Relaxed crystal structures

K2NaBiCl6 (Fm-3m), relaxed in HSEsol:
{"group": "Fm-3m", "cell": {"a": 10.684}, "sites": [["K", "8c", 0.25, 0.25, 0.25], ["Na", "4a", 0, 0, 0], ["Bi", "4b", 0.5, 0.5, 0.5], ["Cl", "24e", 0.2507, 0, 0]]}

Cs2AgBiCl6 (Fm-3m), relaxed in HSEsol:
{"group": "Fm-3m", "cell": {"a": 10.702}, "sites": [["Cs", "8c", 0.25, 0.25, 0.25], ["Ag", "4a", 0, 0, 0], ["Bi", "4b", 0.5, 0.5, 0.5], ["Cl", "24e", 0.2497, 0, 0]]}

Cs2BiInCl6 (Fm-3m), relaxed in HSEsol:
{"group": "Fm-3m", "cell": {"a": 11.265}, "sites": [["Cs", "8c", 0.25, 0.25, 0.25], ["In", "4a", 0, 0, 0], ["Bi", "4b", 0.5, 0.5, 0.5], ["Cl", "24e", 0.2617, 0, 0]]}

Cs2BiCuCl6 (Fm-3m), relaxed in HSEsol:
{"group": "Fm-3m", "cell": {"a": 10.395}, "sites": [["Cs", "8c", 0.25, 0.25, 0.25], ["Cu", "4a", 0, 0, 0], ["Bi", "4b", 0.5, 0.5, 0.5], ["Cl", "24e", 0.2411, 0, 0]]}

Rb2BiCuCl6 (Fm-3m), relaxed in HSEsol:
{"group": "Fm-3m", "cell": {"a": 10.317}, "sites": [["Rb", "8c", 0.25, 0.25, 0.25], ["Cu", "4a", 0, 0, 0], ["Bi", "4b", 0.5, 0.5, 0.5], ["Cl", "24e", 0.2404, 0, 0]]}

Rb2BiCuCl6 (I4/m), relaxed in HSEsol:
{"group": "I4/m", "cell": {"a": 7.123, "c": 10.689}, "sites": [["Rb", "4d", 0, 0.5, 0.25], ["Bi", "2a", 0, 0, 0], ["Cu", "2b", 0, 0, 0.5], ["Cl", "4e", 0, 0, 0.2516], ["Cl", "8h", 0.2128, 0.3124, 0]]}

Cs2BiInCl6 (C2/m), relaxed in HSEsol:
{"group": "I2/m", "cell": {"a": 8.104, "b": 7.767, "c": 11.173, "beta": 87.1}, "sites": [["Cs", "4i", 0.5078, 0, 0.2559], ["Bi", "2a", 0, 0, 0], ["In", "2c", 0.5, 0.5, 0], ["Cl", "4i", 0.0806, 0, 0.2314], ["Cl", "8j", 0.23, 0.2436, -0.0496]]}

Cs2AgBiCl6 (P4/mmm), relaxed in HSEsol:
{"group": "P4/mmm", "cell": {"a": 7.624, "c": 5.355}, "sites": [["Cs", "2e", 0, 0.5, 0.5], ["Bi", "1a", 0, 0, 0], ["Ag", "1c", 0.5, 0.5, 0], ["Cl", "1b", 0, 0, 0.5], ["Cl", "1d", 0.5, 0.5, 0.5], ["Cl", "4j", 0.2459, 0.2459, 0]]}

Cs2AgBiCl6 (P4/mmm), relaxed in HSEsol:
{"group": "P4/mmm", "cell": {"a": 5.361, "c": 11.133}, "sites": [["Cs", "2h", 0.5, 0.5, 0.3057], ["Bi", "1a", 0, 0, 0], ["Ag", "1b", 0, 0, 0.5], ["Cl", "2f", 0, 0.5, 0], ["Cl", "2e", 0, 0.5, 0.5], ["Cl", "2g", 0, 0, 0.2367]]}

Cs2BiCuCl6 (P4/mmm), relaxed in HSEsol:
{"group": "P4/mmm", "cell": {"a": 7.299, "c": 5.347}, "sites": [["Cs", "2e", 0, 0.5, 0.5], ["Bi", "1a", 0, 0, 0], ["Cu", "1c", 0.5, 0.5, 0], ["Cl", "1b", 0, 0, 0.5], ["Cl", "1d", 0.5, 0.5, 0.5], ["Cl", "4j", 0.2579, 0.2579, 0]]}

Cs2BiCuCl6 (P4mm), relaxed in HSEsol:
{"group": "P4mm", "cell": {"a": 7.256, "c": 5.474}, "sites": [["Cs", "2c", 0.5, 0, 0.5], ["Bi", "1a", 0, 0, -0.0007], ["Cu", "1b", 0.5, 0.5, 0.0807], ["Cl", "1a", 0, 0, 0.5006], ["Cl", "1b", 0.5, 0.5, 0.4923], ["Cl", "4d", 0.2587, 0.2587, -0.0084]]}

Cs2NaBiCl6 (Fm-3m), relaxed in HSEsol:
{"group": "Fm-3m", "cell": {"a": 10.812}, "sites": [["Cs", "8c", 0.25, 0.25, 0.25], ["Na", "4a", 0, 0, 0], ["Bi", "4b", 0.5, 0.5, 0.5], ["Cl", "24e", 0.2524, 0, 0]]}
